Relaxed structures: amorphous Si24Ge15Sb10S51

A learned potential made each cell by melting and quenching, and DFT then relaxed it at 0 K.

A cell of the glass, with its volume free (15 Ge, 51 S, 10 Sb and 24 Si atoms), relaxed in r2SCAN+rVV10:
100
Lattice="13.7601 0 0 0 13.7601 0 0 0 13.7601" pbc="T T T"
S 4.434 0.401 0.191
Sb 12.59 0.392 0.21
Si 0.462 4.027 0.236
Si 6.777 4.197 0.242
Ge 1.116 1.729 0.414
Sb 11.292 6.264 0.525
S 6.92 11.483 0.664
S 12.196 3.968 0.928
Si 9.047 11.319 0.865
S 4.854 3.762 1.059
S 9.864 13.145 1.179
Ge 0.071 12.05 1.282
Ge 1.48 5.911 1.394
S 8.502 3.991 1.588
S 3.723 11.321 1.649
S 5.588 8.52 1.663
Sb 13.29 7.599 2.101
Ge 9.012 6.295 2.294
Si 6.936 10.099 2.277
Sb 2.776 1.251 2.429
S 9.017 9.802 2.473
Si 2.141 12.472 2.496
Sb 11.686 1.395 2.857
Si 4.312 9.716 2.942
S 7.123 0.904 2.997
Ge 3.4 6.372 3.055
Sb 12.364 10.865 3.172
Si 7.843 2.806 3.384
Ge 6.066 6.239 3.452
S 2.747 8.535 3.723
S 5.931 10.574 4.102
Ge 10.355 5.384 4.207
Ge 12.671 6.15 4.245
Sb 0.38 1.663 4.276
Sb 10.715 12.944 4.301
S 6.27 3.812 4.407
Ge 5.399 1.498 4.592
S 2.203 11.91 4.57
S 2.645 4.695 4.717
Sb 10.046 2.839 4.788
Ge 0.368 4.278 4.99
Si 0.17 11.64 5.135
S 5.392 7.127 5.518
S 8.724 8.205 5.929
S 11.662 9.387 6.111
Si 9.69 6.31 6.303
Si 12.607 7.45 6.28
Sb 12.785 13.731 6.259
S 4.557 12.396 6.645
S 6.7 1.494 6.681
Si 7.076 7.159 6.767
Si 13.607 9.999 6.795
Si 2.641 4.25 6.932
S 0.797 8.075 6.892
S 3.271 2.245 6.978
S 8.04 5.289 7.208
S 0.553 4.452 7.251
Si 6.109 13.475 7.629
S 11.357 6.385 7.667
S 7.798 12.188 7.864
S 3.93 5.263 8.187
Ge 4.941 2.994 8.43
S 6.326 8.161 8.514
Si 3.538 12.664 8.503
S 11.342 2.87 8.551
S 1.613 13.592 8.556
S 13.161 10.716 8.77
S 2.974 10.801 9.37
S 5.043 0.063 9.493
S 8.147 1.515 9.647
S 9.468 9.691 9.633
Si 1.071 11.77 9.557
Si 8.592 13.186 9.572
S 10.716 13.288 9.599
Si 10.254 1.614 9.873
Si 7.945 8.158 9.894
S 1.945 7.657 10.268
Si 12.284 3.409 10.418
S 8.77 6.334 10.438
S 0.44 2.523 10.617
S 12.674 5.439 10.793
Ge 3.115 5.764 11.136
Si 8.656 10.466 11.436
S 7.752 12.385 11.369
S 0.162 12.304 11.459
S 3.683 2.703 11.621
Ge 0.886 4.553 11.624
S 10.799 2.516 11.71
S 7.05 9.009 11.714
Si 1.688 8.368 12.192
Ge 2.588 0.687 12.288
S 7.023 2.529 12.714
Ge 8.611 7.158 12.673
S 13.425 8.918 12.653
S 2.637 10.205 12.674
S 10.087 10.307 12.984
Si 0.626 10.828 12.977
Si 4.968 2.301 13.231
S 6.56 6.099 13.227
S 2.725 6.923 13.449

A cell of the glass, with its volume free (15 Ge, 51 S, 10 Sb and 24 Si atoms), relaxed in r2SCAN+rVV10:
100
Lattice="13.98 0 0 0 13.98 0 0 0 13.98" pbc="T T T"
S 4.106 1.158 -0.001
Si 8.696 4.386 0.108
Si 2.038 8.919 0.092
S 11.902 13.458 0.083
S 10.416 3.153 0.275
Si 2.331 11.177 0.742
S 3.48 7.552 0.759
S 8.78 6.386 0.864
S 0.127 8.248 0.858
Si 13.307 10.19 0.919
S 8.706 12.087 1.063
Ge 8.91 1.691 1.197
S 7.243 3.254 1.168
Si 10.793 12.264 1.542
S 11.319 10.146 1.568
S 4.105 11.843 1.606
S 0.522 11.635 1.851
S 2.648 3.11 2.323
Si 2.909 7.381 2.858
Sb 5.033 9.911 2.996
S 1.134 6.234 3.152
Ge 9.576 1.203 3.538
S 13.897 1.578 3.457
S 4.344 5.972 3.615
Si 2.58 4.767 3.66
Si 11.031 13.234 3.696
Sb 10.801 3.601 3.814
S 2.83 9.216 3.877
Ge 8.301 10.343 3.979
Si 1.915 2.124 4.056
Sb 8.232 4.825 4.069
Sb 6.352 12.286 4.499
S 3.209 0.51 4.571
S 10.222 7.531 4.642
Si 13.042 0.025 4.688
Sb 6.144 2.96 4.692
Ge 7.641 0.803 4.995
S 0.431 12.424 5.07
Ge 10.236 11.497 5.243
S 2.058 3.747 5.455
S 7.14 8.944 5.525
S 12.205 10.249 5.578
Si 1.928 13.584 6.021
Si 8.709 7.748 6.192
Si 11.415 8.402 6.182
Sb 11.164 2.929 6.541
S 12.88 6.853 6.522
Ge 8.179 5.478 6.634
Ge 9.085 1.154 6.926
S 2.947 11.91 6.859
Ge 12.865 0.932 6.954
S 6.378 11.793 6.953
S 1.148 1.077 7.342
Sb 6.015 4.085 7.362
Sb 9.605 12.545 7.64
S 9.982 8.617 7.738
Si 4.685 12.636 7.834
S 1.754 8.239 8.103
Ge 3.005 6.165 8.217
Si 0.064 7.063 8.304
Sb 9.974 4.726 8.412
S 4.635 0.654 8.474
S 0.783 4.981 8.684
Ge 11.763 13.572 8.754
Sb 7.992 2.63 8.891
S 7.318 9.674 9.562
S 4.515 11.577 9.808
S 0.69 11.502 9.87
S 7.518 13.328 10.016
S 12.947 7.276 10.128
S 10.679 1.016 10.401
S 3.909 6.391 10.375
Si 6.606 11.467 10.455
Si 13.388 13.163 10.474
Si 13.791 5.356 10.621
Ge 3.847 13.846 10.567
S 0.368 1.021 10.74
S 3.16 2.931 10.92
S 12.186 4.049 10.896
S 10.275 11.55 11.484
Ge 9.231 13.556 11.537
Si 3.083 4.942 11.626
Si 7.479 9.114 11.618
S 6.355 2.138 11.801
Si 1.158 10.832 11.813
S 2.109 8.951 11.907
Ge 12.594 1.996 12.016
S 8.36 4.829 12.016
S 9.427 8.337 11.981
S 1.083 5.366 12.331
Si 12.082 12.311 12.267
S 6.306 7.583 12.469
S 6.743 10.935 12.496
Ge 5.636 0.087 12.593
Si 4.496 2.729 12.621
S 13.097 10.402 12.664
Si 8.243 6.782 12.828
S 2.102 12.362 12.901
S 4.29 4.699 13.393
Ge 8.027 13.875 13.743

A cell of the glass, with its volume free (15 Ge, 51 S, 10 Sb and 24 Si atoms), relaxed in r2SCAN+rVV10:
100
Lattice="14.1961 0 0 0 14.1961 0 0 0 14.1961" pbc="T T T"
S 8.798 10.751 0.018
Ge 2.776 8.826 0.114
S 12.259 8.205 0.441
S 8.927 7.079 0.636
Si 2.271 6.528 0.694
Sb 12.24 2.05 1.051
S 8.965 3.467 1.352
Si 2.789 2.133 1.62
S 12.748 11.969 1.741
Ge 0.312 13.458 1.81
Sb 13.241 4.62 1.858
Sb 5.012 3.498 2.044
Si 3.734 9.388 2.363
S 5.635 8.454 2.616
S 4.116 11.615 2.602
Ge 3.131 5.369 2.662
Ge 1.326 3.714 2.905
Ge 13.326 0.931 3.245
Si 8.821 4.275 3.304
S 7.323 5.79 3.497
Ge 2.717 0.703 3.65
Sb 1.906 12.331 3.573
Si 12.064 12.192 3.737
S 10.495 10.745 3.963
S 2.579 8.814 4.091
S 10.426 5.394 4.152
S 11.503 14.168 4.236
Ge 5.127 0.71 4.308
Sb 4.363 7.101 4.319
S 8.424 2.527 4.438
Ge 5.021 12.46 4.82
Sb 0.825 2.125 4.967
S 12.475 8.078 5.006
Si 8.686 6.241 5.099
S 6.804 11.157 5.258
S 13.351 11.46 5.344
S 5.233 3.853 5.404
S 8.71 8.303 5.492
Si 11.782 10.049 5.51
Si 7.241 3.436 5.98
Si 4.941 1.946 6.416
S 13.597 5.095 6.353
S 3.828 11.668 6.595
S 8.069 5.193 6.848
S 2.873 5.655 6.78
Si 12.825 7.027 6.821
Si 5.64 10.631 6.959
S 5.354 8.535 7.337
S 6.899 1.93 7.42
Ge 9.733 8.35 7.505
S 10.971 10.206 7.485
Si 0.954 5.764 7.666
S 3.35 2.243 7.854
S 11.045 6.591 7.896
S 13.679 0.223 7.959
S 0.23 7.734 8.055
Si 3.313 4.331 8.439
S 10.206 0.982 8.726
S 6.667 11.138 8.766
Si 6.499 9.033 9.059
S 8.402 8.062 9.249
Si 12.29 1.048 9.298
S 1.36 4.54 9.372
S 4.896 5.001 9.633
S 0.11 11.369 9.598
S 12.375 3.166 9.785
S 8.975 4.297 9.801
Si 0.097 13.479 9.806
Si 10.342 2.716 9.906
S 1.947 0.065 10.421
Ge 3.759 7.031 10.497
S 5.703 8.386 10.888
S 6.88 1.693 11.027
S 12.671 14.141 11.064
S 8.784 12.866 11.305
Si 8.133 3.337 11.491
S 0.051 8.722 11.74
Si 0.055 10.851 11.676
S 10.671 8.264 11.792
Sb 3.649 2.491 11.886
Si 8.314 0.528 12.104
S 9.893 2.123 12.12
S 12.335 11.239 12.568
Ge 1.724 13.809 12.644
Si 12.389 9.133 12.702
S 7.352 4.725 12.841
S 1.652 11.557 12.865
S 5.878 11.558 12.859
S 10.91 5.11 13.165
Sb 4.4 6.744 13.247
Si 7.82 12.273 13.187
Sb 0.329 5.327 13.611
Si 10.698 7.203 13.618
Ge 1.713 3.025 13.684
Sb 3.969 0.439 13.838
Ge 6.756 9.621 13.776
Ge 4.154 4.167 13.879
S 7.863 0.063 14.101
Ge 0.25 0.98 14.092
Si 9.04 5.076 14.159

A cell of the glass, with its volume free (15 Ge, 51 S, 10 Sb and 24 Si atoms), relaxed in r2SCAN+rVV10:
100
Lattice="13.9249 0 0 0 13.9249 0 0 0 13.9249" pbc="T T T"
S 7.432 2.049 0.142
S 10.534 10.925 0.13
Sb 3.348 1.43 0.435
S 8.548 4.933 0.485
S 11.196 7.457 0.735
S 10.841 2.064 1.143
S 8.131 8.278 1.079
Sb 1.02 13.737 1.099
Ge 6.976 0.062 1.173
Si 10.072 9.24 1.241
Si 8.909 2.982 1.331
Si 9.388 6.588 1.495
S 2.962 4.231 1.699
S 13.854 5.919 2.13
Sb 4.844 10.187 2.342
Ge 4.915 0.617 2.392
Sb 0.347 9.767 2.377
S 8.647 13.344 2.535
S 0.03 2.611 2.794
Ge 5.271 4.188 2.879
Si 1.292 4.417 2.908
S 3.17 7.085 3.245
S 10.403 9.719 3.312
S 8.621 2.943 3.443
Si 13.322 7.55 3.413
S 9.683 6.16 3.547
Ge 4.204 12.478 3.489
Ge 2.684 9.266 3.568
Ge 1.765 12.961 3.554
Si 8.831 0.897 4.047
S 5.101 2.125 3.985
Si 11.034 7.774 3.958
Sb 6.376 8.95 4.527
Sb 13.596 11.593 4.581
Si 0.691 2.507 4.795
S 10.714 0.321 4.911
Si 4.532 7.052 4.894
S 1.669 4.359 5.01
S 2.049 0.814 5.095
S 5.242 5.088 5.104
S 0.383 7.509 5.318
S 5.053 12.655 5.54
S 7.678 0.775 5.834
Si 2.882 9.475 6.032
S 10.863 7.862 6.094
Ge 5.015 10.514 6.199
S 13.241 2.175 6.333
S 9.339 11.494 6.331
Ge 0.163 0.043 6.421
Si 9.409 13.633 6.489
Si 12.78 7.261 6.746
S 3.411 7.518 6.712
Ge 0.971 10.748 6.882
S 6.998 6.9 7.475
S 13.053 5.307 7.553
S 2.313 12.542 7.794
Si 8.526 10.982 8.244
Ge 6.131 10.933 8.347
S 9.837 0.366 8.472
S 13.146 8.395 8.546
S 3.162 2.249 8.557
S 6.679 3.454 8.683
S 9.306 9.074 8.864
Si 6.428 5.549 9.009
S 13.257 13.688 9.034
Si 0.708 11.935 9.075
Sb 5.772 13.494 9.102
Si 7.483 8.044 9.23
Si 13.247 6.424 9.346
S 4.327 5.56 9.403
Si 4.684 3.488 9.465
S 12.81 2.941 9.614
Si 9.344 12.585 9.741
S 5.937 9.338 9.947
S 1.143 5.959 10.36
Si 3.136 1.418 10.516
S 11.49 6.115 10.535
S 7.574 6.422 10.615
S 3.805 13.259 10.647
Si 13.391 1.171 10.656
S 2.249 9.373 10.675
S 11.027 11.76 10.691
Sb 7.662 0.007 11.206
Si 11.87 4.132 11.152
S 4.588 2.659 11.442
Ge 12.771 9.488 11.447
Ge 0.755 11.09 11.376
S 1.351 1.371 11.673
S 10.03 3.195 11.697
Si 1.528 7.591 11.722
Ge 10.24 9.855 11.889
S 12.184 0.542 12.317
Ge 3.884 9.309 12.544
S 3.222 7.131 12.892
S 13.79 8.047 12.912
S 12.932 3.957 12.99
Si 11.455 2.416 13.085
Ge 4.219 13.056 13.117
Sb 6.738 12.07 13.194
Sb 2.385 11.37 13.914

A cell of the glass, with its volume free (15 Ge, 51 S, 10 Sb and 24 Si atoms), relaxed in r2SCAN+rVV10:
100
Lattice="13.9955 0 0 0 13.9955 0 0 0 13.9955" pbc="T T T"
S 0.445 6.156 0.245
S 11.899 8.646 0.249
S 5.42 7.97 0.359
S 1.036 2.306 0.611
Si 7.302 7.041 0.597
Si 12.905 2.05 0.81
S 10.875 5.64 0.882
Ge 4.063 1.116 1.045
S 12.451 0.012 1.33
Si 1.798 0.456 1.413
S 7.197 5.091 1.473
Si 10.614 7.632 1.628
S 8.596 8.425 1.582
Ge 6.265 11.368 1.896
S 5.479 13.712 2.204
Si 4.633 8.373 2.305
S 4.141 10.385 2.313
S 12.264 3.008 2.627
S 8.322 2.14 2.711
S 9.287 12.659 2.714
S 2.87 7.219 2.766
Sb 4.308 3.079 2.857
Si 11.828 0.977 3.146
Si 9.537 0.596 3.527
Ge 6.338 1.394 3.577
S 11.358 7.859 3.595
Ge 11.602 10.198 3.61
Ge 1.593 0.305 3.791
S 5.828 7.658 3.971
S 2.534 12.27 4.108
S 2.506 2.295 4.358
Ge 6.778 11.669 4.45
Sb 9.16 5.725 4.51
Si 3.861 7.124 4.643
Ge 9.329 11.21 4.563
Ge 13.356 0.235 4.887
Si 6.452 13.877 5.438
Sb 11.552 4.693 5.738
S 3.793 5.305 5.772
Ge 9.516 0.723 5.916
S 5.231 10.752 5.883
Si 3.726 12.245 5.876
Sb 13.011 9.922 5.958
S 2.943 8.399 6.089
S 4.495 0.197 6.224
Sb 7.51 3.946 6.158
S 13.345 2.013 6.273
S 10.349 12.577 6.336
Sb 8.636 7.912 6.365
Si 12.556 12.466 6.404
Ge 9.869 2.963 6.913
S 7.656 0.332 7.107
Si 2.944 6.625 7.236
S 2.295 11.775 7.393
Ge 10.94 6.294 7.746
Sb 10.966 8.912 7.791
S 1.026 6.207 8.069
Si 13.666 1.216 8.216
Sb 7.51 5.911 8.264
S 12.87 13.204 8.408
S 1.764 1.274 8.492
S 6.958 9.557 9.045
S 4.083 6.64 9.055
Si 3.368 12.105 9.212
S 5.398 12.729 9.201
S 12.712 2.59 9.517
Sb 9.798 2.459 9.557
S 7.147 2.612 9.694
Sb 9.795 5.311 9.923
Si 2.148 6.417 9.892
S 9.52 11.816 9.956
Si 5.605 10.826 10.134
S 3.587 10.209 10.192
Ge 2.108 13.87 10.255
Si 8.204 10.263 10.618
S 12.786 10.256 10.639
S 1.825 4.76 11.195
S 1.503 7.952 11.222
S 3.414 1.458 11.293
Si 10.819 10.746 11.271
S 9.62 8.991 11.546
Ge 13.903 2.343 11.711
S 12.506 6.244 11.665
Si 6.914 2.394 11.759
Ge 0.196 13.782 11.763
S 6.675 10.877 11.971
Si 0.608 6.24 12.128
Si 13.247 11.633 12.242
S 6.596 0.37 12.403
S 5.477 3.789 12.574
S 7.809 6.487 12.606
Si 4.503 0.42 12.775
S 8.646 3.049 12.882
S 11.241 11.897 12.991
S 11.982 2.72 13.074
S 3.825 12.414 13.058
Si 7.281 4.571 13.394
Ge 1.627 12.915 13.584
S 0.628 10.891 13.708
Si 12.397 6.635 13.756

A cell of the glass, with its volume free (15 Ge, 51 S, 10 Sb and 24 Si atoms), relaxed in r2SCAN+rVV10:
100
Lattice="14.3977 0 0 0 14.3977 0 0 0 14.3977" pbc="T T T"
Sb 5.062 12.178 0.017
Ge 10.857 10.935 0.06
Ge 9.024 13.824 0.149
Si 3.251 8.223 0.16
Si 4.665 5.326 0.499
Ge 6.642 14.329 0.623
S 12.479 9.46 0.676
Ge 6.786 10.336 0.786
Ge 3.334 1.177 1.191
S 2.948 4.53 1.435
Si 5.232 8.6 1.365
S 6.003 6.618 1.623
S 1.733 7.939 1.654
Sb 14.055 3.273 1.819
Ge 9.838 12.286 1.888
Ge 12.241 1.346 1.992
Ge 13.802 13.88 2.202
Sb 3.314 13.117 2.286
Si 12.082 9.057 2.692
S 10.658 4.828 2.928
S 10.12 8.318 3.148
Sb 7.646 11.282 3.146
Sb 3.715 2.929 3.153
S 13.242 7.338 3.198
S 4.528 9.476 3.2
Ge 11.94 12.597 3.178
Sb 6.059 13.757 3.19
Si 2.76 8.312 3.493
Ge 0.8 11.046 3.549
S 8.976 1.489 3.645
Si 11.323 6.663 3.767
Ge 1.306 14.282 3.789
Si 11.087 1.229 4.088
S 3.597 6.378 4.145
S 12.57 10.574 4.146
Sb 1.054 2.575 4.269
S 1.544 9.2 4.918
Si 10.546 4.38 5.013
S 11.468 13.775 5.079
S 1.008 12.545 5.262
Si 8.251 2.215 5.511
S 11.697 2.677 5.574
S 6.164 1.924 5.705
S 8.543 4.298 5.706
S 11.317 6.174 5.848
Si 2.775 5.966 5.98
S 0.698 5.845 6.317
S 3.892 4.395 6.942
S 8.939 1.181 7.267
Si 6.851 0.957 7.48
S 6.595 6.781 7.521
S 3.244 7.566 7.468
S 3.015 0.038 7.693
S 6.226 13.336 7.684
S 14.053 14.074 7.668
Si 4.73 5.969 8.07
Si 1.237 6.863 8.114
S 13.138 3.171 8.67
S 0.031 8.465 8.7
S 4.456 10.532 8.891
Si 1.367 13.927 8.945
Si 4.782 14.355 8.883
Si 13.507 1.107 9.123
S 5.801 1.817 9.138
Si 6.462 7.315 9.623
S 7.903 10.474 9.743
S 1.231 5.645 9.836
S 12.048 6.164 9.774
S 1.477 11.938 9.771
S 11.576 0.69 9.929
Si 6 9.564 9.994
S 4.887 5.91 10.151
Si 13.975 6.958 10.192
Si 11.758 2.787 10.26
S 0.837 0.979 10.41
Si 3.501 11.733 10.414
S 9.863 3.671 10.555
S 4.459 13.604 10.829
S 8.102 6.98 10.914
S 11.009 9.132 11.193
Ge 8.771 9.135 11.365
Si 11.693 7.175 11.625
S 5.484 9.244 12.046
S 12.717 3.345 12.109
S 13.745 7.565 12.188
Si 10.738 4.022 12.512
Si 4.019 10.733 12.482
S 11.822 11.962 12.727
S 8.405 12.479 12.729
Ge 12.655 14.099 12.688
S 10.624 6.098 13.12
S 2.33 9.739 13.339
S 3.634 6.476 13.376
Ge 8.631 10.363 13.528
Sb 5.161 1.706 13.67
S 9.805 2.964 14.057
Ge 10.992 0.951 14.241
Sb 1.181 1.839 14.206
Sb 0.407 13.487 14.225
S 6.132 3.936 14.286
